Li2CrOBr5 (Cm)

Li2CrOBr5 was derived from Li2MoOF5 (Cm; itself a constructed crystal) by replacing Mo by Cr, then replacing F by Br.

How was it computed?
HSE06: hybrid DFT (our DFT code), gave the structure
r2SCAN: meta-GGA DFT (our DFT code), relaxed for itself
PBEsol+U: plane-wave DFT (VASP; U = 3 eV on Cr d), at the HSE06 geometry

Computing times, on virtual CPUs of a shared AMD EPYC server
Method | k-points | One run
HSE06 (our DFT code) | 3×3×3 | 1.7 min on 2 CPUs
r2SCAN (our DFT code) | 5×5×5 | 3.4 min on 1 CPU
PBEsol+U (VASP) | 5×5×5 | not given
r2SCAN+rVV10 (VASP) | 5×5×5 | not given
TM (VASP) | 5×5×5 | not given
revPBE0 (our DFT code) | 3×3×3 | 1.7 min on 2 CPUs
One run is the wall time to compute the 9-atom cell from scratch, at fixed geometry with those k-points, plus any analysis of its bands, orbitals and charges, which differs between methods. Semilocal runs correct the energies, forces and stresses of HSE06 (our DFT code) and revPBE0 (our DFT code) for a coarse k-mesh, and a single run's time leaves them out.

The formation energy's elemental references include the Br2 molecule. The HSE06 k-mesh is coarse, which can put its gap about 0.05 eV off. Bulk Li2CrOBr5 was computed with parallel spins. At its relaxed geometry under PBEsol, the lower of two antiparallel starts ends within 15 meV per magnetic atom, so the true order is left open. That test may not hold for HSE06, which finds much larger moments.

What does the calculation predict?
Property | HSE06 | r2SCAN | PBEsol+U
Band gap (eV) | 2.06 | 1.09 | 0.98
Formation energy (eV/atom) | −1.149 | −1.312 | n/a
Spin moment per atom (μB) | 0.11 | 0.11 | 0.11
Volume per atom (Å³) | 28.28 | 27.27 | n/a

The hybrid revPBE0 in our DFT code disagrees on the volume per atom, giving 32.28 Å³. PBEsol+DMFT in the program w2dynamics has no result, as its self-consistent loop didn't settle.

What is known of its stability?
At 0 K, HSE06 finds no imaginary vibration at the zone centre.

Where are the atoms?
data_Li2CrOBr5
_symmetry_space_group_name_H-M 'Cm'
_symmetry_Int_Tables_number 8
_cell_length_a 7.404
_cell_length_b 11.487
_cell_length_c 6.913
_cell_angle_alpha 90
_cell_angle_beta 120.01
_cell_angle_gamma 90
loop_
_atom_site_label
_atom_site_fract_x
_atom_site_fract_y
_atom_site_fract_z
Li1 0.0763 0.1542 0.8771
O1 0.6227 0 0.3914
Br1 0.2263 0 0.774
Br2 0.2488 0.1497 0.3176
Br3 0.1984 0.3559 0.8082
Cr1 0.4988 0 0.5103